Relaxed point defects in MgTe (P63mc)

Each is one defect in a periodic cell, named by the atoms that it adds and removes. Nearby atoms may have rearranged, and its site needn't be the most stable one. Unless it was free, the lattice is the bulk crystal's, which may come from another functional.

Sb in place of one Te atom (Mg24SbTe23, charge +3), relaxed in HSE06:
48
Lattice="9.1203 0 -7.4245 -4.5602 7.8984 -7.4245 4.5602 7.8984 7.4245" pbc="T T T"
Mg 4.509 5.253 -11.004
Mg 1.734 8.899 -10.86
Te 4.504 5.262 -8.249
Te 2.181 9.205 -8.212
Te 6.768 9.19 -8.247
Mg 4.477 10.533 -7.405
Mg 9.038 10.549 -7.38
Mg 6.832 14.41 -7.421
Mg 2.243 6.57 -7.308
Mg 6.699 6.59 -7.287
Te 4.529 2.66 -4.635
Te 6.84 6.619 -4.562
Te 4.526 10.535 -4.636
Te -0.022 10.562 -4.587
Te 8.953 10.587 -4.618
Te 6.856 14.446 -4.631
Te -2.276 6.468 -4.54
Te 2.309 6.6 -4.511
Mg 0.077 5.227 -3.773
Mg 4.603 5.258 -3.682
Mg 9.121 5.385 -3.73
Mg 11.092 9.242 -3.686
Mg 2.304 9.257 -3.665
Mg 6.742 9.232 -3.617
Mg 4.604 13.101 -3.63
Mg 0.182 13.167 -3.616
Mg -1.791 8.873 -3.424
Mg -0.118 2.507 -1.441
Te 9.163 5.201 -0.997
Te 2.247 1.253 -0.866
Te 4.686 5.236 -0.932
Te 11.232 9.125 -0.937
Te 2.219 9.313 -0.882
Te -0.003 13.158 -0.874
Te 6.758 9.205 -0.838
Te 4.554 13.159 -0.829
Te -0.011 5.256 -0.684
Mg 2.507 6.688 -0.244
Mg 4.441 2.693 0.046
Mg 6.935 6.57 -0.006
Mg 9.025 10.527 0.003
Mg 4.523 10.544 0.054
Mg 2.263 14.415 0.068
Sb 1.501 4.122 1.522
Te 2.493 6.581 2.627
Te 6.952 6.54 2.786
Te 4.481 10.405 3.014
Mg 6.918 9.116 3.735

Sb in place of one Te atom (Mg24SbTe23, charge +2, atomic moments summing to 0.5 μB), relaxed in HSE06:
48
Lattice="9.1203 0 -7.4245 -4.5602 7.8984 -7.4245 4.5602 7.8984 7.4245" pbc="T T T"
Mg 2.275 9.165 -10.921
Sb 5.261 10.246 -10.946
Te 6.518 9.392 -8.572
Te 4.483 5.241 -8.384
Te 2.257 9.215 -8.2
Mg 6.71 6.593 -7.566
Mg 9.001 10.583 -7.561
Mg 2.264 6.557 -7.364
Mg 4.527 2.669 -7.347
Mg 4.418 10.66 -7.22
Mg -2.01 8.984 -5.148
Te 9.046 10.474 -4.757
Te -2.247 6.309 -4.738
Te 6.932 6.574 -4.732
Te 0.176 10.571 -4.657
Te 2.371 6.601 -4.6
Te 6.905 14.55 -4.595
Te 4.706 2.674 -4.544
Te 4.64 10.525 -4.496
Mg 11.265 9.113 -3.789
Mg 0.109 5.31 -3.735
Mg 4.665 5.339 -3.7
Mg 9.088 13.07 -3.746
Mg 2.489 1.273 -3.611
Mg 2.373 9.201 -3.622
Mg 6.883 9.15 -3.615
Mg 4.654 13.157 -3.646
Mg 9.098 5.328 -3.466
Mg -0.077 2.642 -1.329
Te -0.062 5.353 -0.953
Te 11.261 9.203 -0.988
Te -0.129 13.196 -0.965
Te 4.563 5.391 -0.917
Te 4.591 13.108 -0.864
Te 2.207 9.242 -0.835
Te 6.801 9.266 -0.814
Te 2.292 1.305 -0.681
Te 9.025 5.37 -0.722
Mg 2.237 14.272 -0.091
Mg 4.638 2.812 -0.011
Mg 2.234 6.588 -0.008
Mg 11.358 6.639 0.055
Mg 4.508 10.513 0.119
Mg 6.772 6.691 0.173
Te 2.22 6.467 2.775
Te 6.896 6.571 2.949
Te 4.636 10.435 3.057
Mg 4.543 5.293 3.698

Sb in place of one Te atom (Mg24SbTe23, charge +1), loosely relaxed in HSE06:
48
Lattice="9.1203 0 -7.4245 -4.5602 7.8984 -7.4245 4.5602 7.8984 7.4245" pbc="T T T"
Sb 5.041 10.306 -11.073
Mg 2.483 9.139 -10.914
Te 6.466 9.403 -8.734
Te 4.484 5.236 -8.38
Te 2.181 9.16 -8.178
Mg 6.669 6.7 -7.581
Mg 8.894 10.556 -7.631
Mg 4.525 2.67 -7.31
Mg 2.245 6.53 -7.35
Mg 4.389 10.616 -7.317
Mg -2.064 9.094 -5.008
Te 9.053 10.498 -4.794
Te -2.238 6.369 -4.716
Te 6.991 6.556 -4.742
Te 2.408 6.556 -4.582
Te 4.664 10.484 -4.563
Te 0.212 10.581 -4.631
Te 6.848 14.492 -4.58
Te 4.775 2.613 -4.518
Mg 11.274 9.175 -3.791
Mg 9.082 13.094 -3.76
Mg 0.106 5.339 -3.71
Mg 4.733 5.289 -3.715
Mg 2.405 9.184 -3.656
Mg 4.622 13.102 -3.663
Mg 2.527 1.284 -3.575
Mg 6.91 9.131 -3.636
Mg 9.227 5.226 -3.534
Mg -0.087 2.657 -1.319
Te 11.254 9.2 -0.983
Te -0.097 5.374 -0.929
Te 4.562 5.379 -0.921
Te 2.171 9.255 -0.862
Te 4.558 13.09 -0.865
Te -0.134 13.206 -0.949
Te 9.009 5.363 -0.762
Te 6.792 9.269 -0.818
Te 2.276 1.324 -0.671
Mg 2.228 14.307 -0.066
Mg 4.63 2.801 0.028
Mg 2.233 6.6 -0.026
Mg 11.325 6.617 0.075
Mg 4.479 10.498 0.117
Mg 6.78 6.682 0.171
Te 2.275 6.57 2.751
Te 6.886 6.582 2.957
Te 4.662 10.469 3.065
Mg 4.528 5.299 3.707

Sb in place of one Te atom (Mg24SbTe23, atomic moments summing to 0.5 μB), relaxed in HSE06:
48
Lattice="9.1203 0 -7.4245 -4.5602 7.8984 -7.4245 4.5602 7.8984 7.4245" pbc="T T T"
Mg 4.603 5.302 -11.136
Te 2.31 9.219 -8.463
Te 6.86 9.182 -8.379
Te 4.563 5.266 -8.345
Mg 2.278 6.597 -7.461
Mg 0.037 10.519 -7.467
Mg 4.578 10.503 -7.461
Mg 9.044 2.458 -7.409
Mg 6.856 6.558 -7.42
Mg 9.114 10.511 -7.431
Mg 6.839 14.443 -7.419
Te 4.49 2.685 -4.657
Te 2.274 6.601 -4.652
Te 4.592 10.546 -4.662
Te 0.117 10.555 -4.675
Sb 9.231 2.7 -4.553
Te -2.215 6.571 -4.621
Te 6.854 6.621 -4.629
Te 9.137 10.566 -4.638
Te 6.874 14.505 -4.637
Mg 6.782 1.382 -3.871
Mg -2.152 9.236 -3.773
Mg 2.266 1.314 -3.683
Mg 0.036 5.242 -3.663
Mg 4.569 5.318 -3.731
Mg 2.344 9.218 -3.701
Mg 6.861 9.248 -3.725
Mg 0.014 13.167 -3.714
Mg 4.582 13.177 -3.739
Mg 9.103 5.311 -3.611
Te 2.287 1.281 -0.888
Te 4.546 5.258 -0.937
Te 2.27 9.172 -0.909
Te 6.807 9.205 -0.934
Te 11.318 9.16 -0.948
Te 0.004 13.145 -0.919
Te 4.571 13.143 -0.942
Te -0.006 5.149 -0.845
Te 9.091 5.267 -0.839
Mg 2.261 6.534 0.019
Mg 6.802 6.588 0.02
Mg 4.541 10.518 -0.001
Mg 9.07 10.531 -0.022
Mg 2.298 14.437 0.01
Te 2.282 6.573 2.808
Te 6.85 6.6 2.807
Te 4.568 10.531 2.796
Mg 2.282 9.214 3.68
